Relaxed surfaces of Ba2InTaO6 (Fm-3m)

Miller indices refer to the conventional cell with roughly a = 8.3 Å. A slab's termination, or an adsorbate's site, needn't be the most stable one. Unless it was free, the lattice is the bulk crystal's, which may come from another functional.

A (311) slab (10 Ba, 5 In, 30 O and 5 Ta atoms), relaxed in r2SCAN with the first 16 atoms held:
50
Lattice="5.8726 0 0 -2.9363 9.7387 0 0 0 28.3205" pbc="T T F"
Ta 0 5.312 12.308
Ba 0 1.771 12.934
O -1.407 6.585 12.908
O 1.407 6.585 12.908
O 2.936 1.734 13.013
In 2.936 7.968 13.56
O 0 4.464 14.108
Ba 2.936 4.427 14.186
O -1.407 9.351 14.213
O 1.407 9.351 14.213
Ta 2.936 0.885 14.812
O 1.529 2.158 15.412
O 4.343 2.158 15.412
Ba 0 7.083 15.438
O 2.936 7.046 15.517
In 0 3.541 16.064
O 0.001 5.561 7.536
Ba 2.934 1.114 8.11
O 0.004 1.07 8.151
In -0.001 7.187 8.574
Ba -0.001 3.627 9.049
O 2.935 3.436 9.099
O -1.493 8.499 9.169
O 1.487 8.506 9.166
Ta 0 0.042 9.733
Ba 2.936 6.192 10.42
O 1.423 1.188 10.524
O 4.453 1.192 10.523
O 0.001 6.169 10.528
In 2.936 2.68 11.028
O 2.935 8.795 11.604
Ba 0 8.865 11.63
O 1.416 4.046 11.775
O 4.455 4.048 11.774
Ba 2.936 9.6 16.504
O 2.936 0.071 16.664
O 1.506 4.896 16.801
O 4.367 4.896 16.801
Ta 2.936 6.181 17.47
Ba 2.936 2.725 17.816
O -1.474 7.437 18.017
O 1.474 7.437 18.016
O -0.001 2.567 18.053
In 0 8.871 18.525
O 2.936 5.169 19.059
Ba 0 5.19 19.218
O 1.546 0.51 19.386
O 4.325 0.509 19.387
Ta -0.001 1.523 19.614
O 0.001 2.874 20.804

A (310) slab (16 Ba, 8 In, 48 O and 8 Ta atoms), relaxed in r2SCAN:
80
Lattice="8.3052 0 0 0 13.1316 0 0 0 26.2505" pbc="T T F"
O 0 6.123 8.093
O 4.153 12.812 8.112
O 2.048 7.878 8.532
O 6.257 7.878 8.532
Ba 2.224 1.392 8.716
Ba 6.081 1.392 8.716
Ta 0 7.863 8.714
In 4.153 8.126 8.666
O 4.153 3.26 9.115
O 0 9.823 9.084
O 0 3.107 9.214
O 4.153 10 9.397
Ba 2.021 5.174 9.719
Ba 6.284 5.174 9.719
Ta 4.153 11.915 9.748
In 0 11.733 9.924
O 2.139 11.968 9.899
O 6.166 11.968 9.899
O 0 0.685 10.393
O 4.153 7.001 10.419
O 0 7.424 10.517
O 4.153 0.617 10.616
Ta 0 2.616 11.08
O 1.981 2.609 11.145
O 6.324 2.609 11.145
In 4.153 2.682 11.186
Ba 2.099 9.302 11.185
Ba 6.207 9.302 11.185
O 0 4.538 11.623
O 4.153 11.288 11.79
O 4.153 4.674 11.906
O 0 11.022 11.935
O 2.162 6.588 12.376
Ta 4.153 6.561 12.391
O 6.143 6.588 12.376
Ba 2.119 0.021 12.479
Ba 6.186 0.021 12.479
In 0 6.544 12.508
O 4.153 8.487 12.925
O 0 1.948 12.988
O 4.153 1.992 13.262
O 0 8.584 13.326
In 4.153 10.527 13.743
Ba 2.034 3.918 13.772
Ba 6.272 3.918 13.772
Ta 0 10.51 13.86
O 1.991 10.483 13.875
O 6.314 10.483 13.875
O 4.153 6.049 14.315
O 0 12.397 14.344
O 0 5.783 14.461
O 4.153 12.533 14.628
In 0 1.258 15.064
O 2.172 1.331 15.105
O 6.134 1.331 15.105
Ba 2.054 7.77 15.065
Ba 6.251 7.77 15.065
Ta 4.153 1.324 15.17
O 0 3.323 15.635
O 4.153 9.648 15.734
O 0 10.07 15.831
O 4.153 3.254 15.857
In 4.153 5.338 16.326
O 2.014 5.103 16.352
O 6.291 5.103 16.352
Ta 0 5.156 16.502
Ba 2.132 11.897 16.531
Ba 6.174 11.897 16.531
O 0 7.071 16.854
O 4.153 0.832 17.036
O 0 0.679 17.135
O 4.153 7.248 17.166
Ba 1.928 2.547 17.535
Ba 6.377 2.547 17.535
Ta 4.153 9.208 17.537
In 0 8.945 17.584
O 2.104 9.194 17.719
O 6.201 9.194 17.719
O 0 4.259 18.139
O 4.153 10.948 18.157

A (310) slab (16 Ba, 8 In, 48 O and 8 Ta atoms), relaxed in r2SCAN with the first 34 atoms held:
80
Lattice="8.3052 0 0 0 13.1316 0 0 0 27.5088" pbc="T T F"
O 4.153 5.827 11.73
O 0 12.502 11.675
O 0 5.991 11.785
O 4.153 12.448 11.839
Ba 2.076 1.313 12.414
Ba 6.229 1.313 12.414
Ta 0 7.879 12.414
O 1.99 7.879 12.414
In 4.153 7.879 12.414
O 6.316 7.879 12.414
O 4.153 3.31 12.988
O 0 9.766 13.043
O 4.153 9.931 13.098
O 0 3.255 13.153
Ba 2.076 5.253 13.727
Ba 6.229 5.253 13.727
In 0 11.818 13.727
O 2.163 11.818 13.727
Ta 4.153 11.818 13.727
O 6.142 11.818 13.727
O 0 7.25 14.301
O 4.153 0.574 14.356
O 0 0.739 14.411
O 4.153 7.195 14.466
Ta 0 2.626 15.04
O 1.99 2.626 15.04
In 4.153 2.626 15.04
O 6.316 2.626 15.04
Ba 2.076 9.192 15.04
Ba 6.229 9.192 15.04
O 4.153 11.189 15.614
O 0 4.514 15.669
O 4.153 4.678 15.724
O 0 11.134 15.779
O 0 0.959 8.054
Ba 1.869 2.717 8.667
Ba 6.436 2.717 8.667
O 0 4.503 9.033
O 4.153 4.673 9.233
O 0 11.27 9.259
Ta 0 13.062 9.642
O 2.111 0.019 9.727
O 6.194 0.019 9.727
In 4.153 0.099 9.943
Ba 2.113 6.617 9.93
Ba 6.193 6.617 9.93
O 4.153 2.12 10.28
O 4.153 8.443 10.341
O 0 8.419 10.544
O 0 1.875 10.553
Ba 1.952 10.421 11.026
Ba 6.353 10.421 11.026
O 2.172 3.947 11.1
O 6.133 3.947 11.1
In 0 3.959 11.11
Ta 4.153 4.01 11.059
O 2.119 6.481 16.344
O 6.186 6.481 16.344
In 0 6.632 16.277
Ba 2.109 13.058 16.383
Ba 6.196 13.058 16.383
Ta 4.153 6.656 16.488
O 4.153 8.531 16.917
O 0 2.022 16.978
O 0 8.6 17.032
O 4.153 1.868 17.06
Ta 0 10.465 17.518
O 1.963 10.47 17.616
O 6.342 10.47 17.616
Ba 2.291 4.04 17.687
Ba 6.014 4.04 17.687
In 4.153 10.499 17.671
O 4.153 5.79 18.13
O 0 12.233 18.329
O 4.153 12.501 18.366
In 0 1.052 18.832
Ta 4.153 1.321 18.854
O 2.105 1.3 18.963
O 6.2 1.3 18.963
O 4.153 3.019 19.53

A (511) slab (28 Ba, 14 In, 84 O and 14 Ta atoms), relaxed in r2SCAN:
140
Lattice="11.7453 0 0 -2.9363 15.2575 0 0 0 26.9883" pbc="T T F"
O 7.71 2.601 7.921
O 4.047 2.572 7.979
In 5.887 1.968 8.153
O 3.001 10.402 8.418
O 8.776 10.376 8.426
Ba -0.023 10.376 8.476
Ba 5.885 10.359 8.461
O 10.144 2.641 8.62
O 1.597 2.651 8.603
Ta 2.862 3.96 8.91
Ta 8.883 3.962 8.901
O 5.916 12.943 9.016
O -0.077 12.966 9.016
O 4.399 5.235 9.064
O 7.345 5.235 9.059
O 1.563 5.363 9.146
O 10.188 5.357 9.138
Ba 8.802 12.933 9.267
Ba 2.956 12.956 9.252
In 5.873 6.671 9.479
In 0.002 6.734 9.551
O 5.907 0.581 9.702
Ba 2.747 0.511 9.761
Ba 8.991 0.516 9.77
O -1.444 8.308 9.78
O 1.446 8.328 9.767
O 4.427 8.287 9.803
O 7.317 8.275 9.799
O -0.009 0.288 10.032
Ta 2.945 9.57 10.12
Ta 8.801 9.556 10.136
Ba -0.003 3.243 10.564
O 3.079 3.462 10.699
O 8.65 3.468 10.69
O -1.546 10.922 10.701
O 4.352 10.935 10.737
O 7.39 10.909 10.736
O 1.555 10.958 10.667
Ba 5.871 3.514 10.942
In 0.004 12.464 11.072
In 5.87 12.451 11.079
O 4.32 13.936 11.448
O 1.57 13.964 11.415
Ba 2.924 6.282 11.488
Ba 8.822 6.275 11.485
O 5.875 6.192 11.581
O 0.006 6.273 11.603
O 7.392 13.833 11.648
O -1.539 13.851 11.655
Ta 5.882 0.029 11.908
Ta 8.801 15.226 11.92
O 2.925 8.998 12.142
O 8.808 8.972 12.146
O 10.308 1.345 12.228
O 4.48 1.39 12.202
O 7.284 1.389 12.192
Ba 5.872 9.047 12.198
O 1.417 1.34 12.253
Ba 0 9.082 12.257
In 2.914 2.806 12.771
In 8.831 2.808 12.769
O 1.415 4.317 13.075
O 4.473 4.301 13.115
O 7.27 4.294 13.122
O 10.326 4.32 13.071
O 0.061 11.803 13.102
Ba 2.908 11.82 13.051
Ba 8.833 11.829 13.066
O 5.845 11.808 13.239
Ta 0 5.651 13.494
Ta 5.873 5.651 13.494
O 2.964 14.752 13.749
O 1.419 6.981 13.918
O 4.475 7.008 13.866
O 7.273 7.001 13.873
O 10.33 6.985 13.913
Ba -0.024 14.731 13.922
Ba 5.901 14.74 13.938
O 8.748 14.757 13.886
In 2.915 8.494 14.219
In 8.832 8.496 14.217
Ba 0 2.22 14.731
O -1.417 9.962 14.735
O 2.938 2.33 14.843
Ba 5.873 2.255 14.791
O 8.82 2.303 14.846
O 4.461 9.913 14.797
O 7.265 9.912 14.787
O 1.437 9.956 14.76
Ta 0.008 11.334 15.069
Ta 5.863 11.272 15.08
O -1.397 12.709 15.334
O 1.417 12.726 15.34
O -0.006 5.029 15.385
O 5.87 5.11 15.408
Ba 2.923 5.027 15.503
Ba 8.821 5.02 15.501
O 4.489 12.624 15.54
O 7.239 12.595 15.573
In 2.939 14.108 15.909
In 8.804 14.096 15.917
Ba 5.874 7.788 16.046
O 10.19 0.344 16.322
O 1.546 0.38 16.287
O 4.355 0.393 16.252
O 7.393 0.367 16.251
O 3.096 7.834 16.298
O 8.667 7.84 16.289
Ba 0.003 8.059 16.424
Ta 2.945 1.746 16.852
Ta 8.8 1.732 16.868
O 0.009 11.014 16.956
O 1.444 2.994 17.208
O 4.428 3.027 17.189
O 7.318 3.015 17.185
O 10.299 2.974 17.221
Ba 2.755 10.786 17.218
Ba 8.998 10.791 17.228
O 5.838 10.721 17.286
In -0.002 4.568 17.437
In 5.872 4.631 17.509
Ba 0.007 13.627 17.721
Ba 5.853 13.604 17.736
O 10.182 5.939 17.842
O 1.557 5.944 17.85
O 4.4 6.066 17.929
O 7.347 6.066 17.925
O 2.893 13.616 17.973
O 8.886 13.593 17.972
Ta 2.862 7.34 18.087
Ta 8.884 7.341 18.078
O -1.597 8.651 18.385
O 1.602 8.661 18.369
Ba 0.023 0.926 18.512
Ba 5.86 0.943 18.527
O 2.97 0.926 18.562
O 8.745 0.9 18.57
In 5.858 9.334 18.835
O 7.698 8.73 19.01
O 4.035 8.701 19.068
